Relaxed surfaces of WSe2Mo2S4 (P3m1)

Miller indices refer to the conventional cell with roughly a = 3.2 Å, c = 18.2 Å. A slab's termination, or an adsorbate's site, needn't be the most stable one. Unless it was free, the lattice is the bulk crystal's, which may come from another functional.

A (0001) slab (2 Mo, 4 S, 2 Se and 1 W atoms), relaxed in r2SCAN+rVV10 with the first 3 atoms held:
9
Lattice="3.2169 0 0 -1.6084 2.7859 0 0 0 30.7202" pbc="T T F"
Se 0 1.857 13.708
W 0 0 15.402
Se 0 1.857 17.099
S 1.608 0.929 7.37
Mo 0 0 8.912
S 1.608 0.929 10.453
S 0 0 20.267
Mo 0 1.857 21.809
S 0 0 23.35

A (11-20) slab (16 Mo, 32 S, 16 Se and 8 W atoms), relaxed in r2SCAN+rVV10:
72
Lattice="5.5718 0 0 0 19.0455 0 0 0 25.9991" pbc="T T F"
Se 1.868 1.648 7.049
Se 1.857 17.361 7.053
S 0.023 4.883 7.377
S 0.042 7.979 7.395
S 3.739 11.035 7.386
S 3.75 14.13 7.387
W 0.192 19.033 7.65
Mo 1.687 6.421 7.655
Mo 5.4 12.579 7.659
W 2.924 19.033 8.733
Se 4.608 1.815 8.875
Se 4.608 17.207 8.876
S 2.8 4.843 9.049
Mo 4.574 6.426 8.954
Mo 2.715 12.586 8.955
S 0.944 14.165 9.046
S 2.799 7.999 9.052
S 0.943 11.002 9.055
Se 1.889 1.595 10.466
Se 1.89 17.435 10.468
W 5.513 19.037 10.48
S 5.557 4.904 10.585
Mo 1.88 6.419 10.623
S 5.557 7.932 10.592
S 3.699 11.072 10.589
Mo 0.023 12.586 10.622
S 3.698 14.095 10.59
Se 4.678 1.683 12.176
S 2.778 4.862 12.217
Mo 4.625 6.415 12.211
S 2.78 7.966 12.219
S 0.921 11.033 12.218
Mo 2.768 12.584 12.212
S 0.923 14.137 12.218
Se 4.677 17.349 12.177
W 2.825 19.038 12.193
Se 1.892 1.683 13.823
S 5.564 4.862 13.782
Mo 1.84 6.415 13.788
S 5.566 7.966 13.78
S 3.707 11.033 13.781
Mo 5.554 12.584 13.787
S 3.709 14.137 13.781
Se 1.891 17.349 13.822
W 0.04 19.038 13.806
S 2.771 4.904 15.414
Mo 4.666 6.419 15.376
S 2.771 7.932 15.407
S 0.913 11.072 15.411
Mo 2.809 12.586 15.377
S 0.912 14.095 15.409
Se 4.675 1.595 15.533
Se 4.676 17.435 15.531
W 2.727 19.037 15.519
S 0.014 7.999 16.947
S 3.729 11.002 16.944
S 0.014 4.843 16.951
Mo 1.788 6.426 17.045
Mo 5.5 12.586 17.044
S 3.729 14.165 16.953
Se 1.822 1.815 17.124
Se 1.822 17.207 17.123
W 0.138 19.033 17.266
Mo 4.473 6.421 18.345
Mo 2.615 12.579 18.34
W 2.978 19.033 18.349
S 2.809 4.883 18.622
S 2.828 7.979 18.604
S 0.953 11.035 18.613
S 0.964 14.13 18.612
Se 4.643 17.361 18.946
Se 4.654 1.648 18.95

A (0001) slab (2 Mo, 4 S, 2 Se and 1 W atoms), relaxed in r2SCAN+rVV10 with the first 3 atoms held:
9
Lattice="3.2169 0 0 -1.6084 2.7859 0 0 0 30.531" pbc="T T F"
S 0 0 13.929
Mo 0 1.857 15.472
S 0 0 17.013
Se 0 1.857 7.37
W 0 0 9.065
Se 0 1.857 10.761
S 1.608 0.929 20.078
Mo 0 0 21.62
S 1.608 0.929 23.161
